Relaxed structures: P4/nmm LaOF(100) on F-43m InSb(110)

4 cells of LaOF(100) on 3 of InSb(110), with [010] along [1-1-2]; the film is strained by −1.5% and −2.5% in the plane and +2.0% along its normal. The learned potential PET-MAD placed the film on the substrate, for up to three pairs of terminations. DFT then relaxed up to 6 Å on each side of the interface, with the rest of the substrate held and the rest of the film rigid, and the same atoms of each slab alone.

The strained slab of P4/nmm LaOF(100) alone (36 F, 36 La and 36 O atoms), relaxed in r2SCAN+rVV10:
108
Lattice="4.6157 6.5275 0 -9.2313 6.5275 0 0 0 30.24" pbc="T T F"
F -0.088 1.209 6.928
O -2.311 2.782 6.877
F -4.703 4.473 6.928
F 2.22 4.473 6.928
O -6.927 6.046 6.877
O -0.003 6.045 6.877
F -2.395 7.737 6.928
O -4.619 9.309 6.877
La -0.216 3.748 6.983
La -4.832 7.012 6.983
La 2.092 7.012 6.983
La -2.524 10.275 6.983
La -3.39 3.544 8.842
La -8.005 6.808 8.842
La -1.082 6.808 8.842
La -5.698 10.072 8.842
F 1.068 2.84 8.931
O -1.197 4.442 8.907
F -3.547 6.104 8.931
F 3.376 6.104 8.931
O -5.813 7.705 8.907
O 1.111 7.705 8.907
F -1.24 9.367 8.931
O -3.505 10.969 8.907
F -0.084 1.206 10.979
O -2.417 2.856 10.979
La -0.235 3.761 11.007
F -4.699 4.47 10.979
F 2.224 4.47 10.979
O -7.033 6.12 10.979
O -0.109 6.12 10.979
La -4.851 7.025 11.007
La 2.073 7.025 11.007
F -2.392 7.734 10.979
O -4.725 9.384 10.979
La -2.543 10.289 11.007
La -3.406 3.55 13.049
O -1.23 4.469 13.05
La -8.022 6.813 13.049
La -1.099 6.813 13.049
O -5.846 7.732 13.05
O 1.078 7.732 13.05
La -5.714 10.077 13.049
O -3.538 10.996 13.05
F 1.055 2.852 13.051
F -3.561 6.115 13.051
F 3.363 6.116 13.051
F -1.253 9.379 13.051
F -0.091 1.218 15.119
O -2.422 2.868 15.121
La -0.248 3.782 15.121
F -4.706 4.482 15.119
F 2.217 4.482 15.119
O -7.037 6.131 15.121
O -0.114 6.131 15.121
La -4.863 7.046 15.121
La 2.06 7.046 15.121
F -2.399 7.745 15.119
O -4.73 9.395 15.121
La -2.555 10.31 15.121
F 1.055 2.852 17.19
La -3.406 3.55 17.189
O -1.23 4.469 17.19
F -3.561 6.115 17.19
F 3.363 6.116 17.19
La -8.022 6.813 17.189
La -1.099 6.813 17.189
O -5.846 7.732 17.19
O 1.078 7.732 17.19
F -1.253 9.379 17.19
La -5.714 10.077 17.189
O -3.538 10.996 17.19
La -0.248 3.769 19.235
La -4.864 7.032 19.235
La 2.06 7.032 19.235
La -2.556 10.296 19.235
F -0.086 1.208 19.263
O -2.425 2.862 19.266
F -4.702 4.472 19.263
F 2.221 4.472 19.263
O -7.041 6.126 19.266
O -0.117 6.126 19.266
F -2.394 7.736 19.263
O -4.733 9.39 19.266
F 1.067 2.844 21.319
O -1.194 4.438 21.35
F -3.549 6.108 21.319
F 3.374 6.108 21.319
O -5.809 7.702 21.35
O 1.114 7.702 21.35
F -1.241 9.372 21.319
O -3.501 10.966 21.35
La -3.39 3.542 21.398
La -8.005 6.806 21.398
La -1.082 6.806 21.398
La -5.698 10.07 21.398
F -0.087 1.214 23.289
La -0.218 3.754 23.303
F -4.702 4.478 23.289
F 2.221 4.478 23.289
La -4.834 7.018 23.303
La 2.09 7.018 23.303
F -2.394 7.742 23.289
La -2.526 10.281 23.303
O -2.329 2.794 23.392
O -6.945 6.058 23.392
O -0.021 6.058 23.392
O -4.637 9.322 23.392
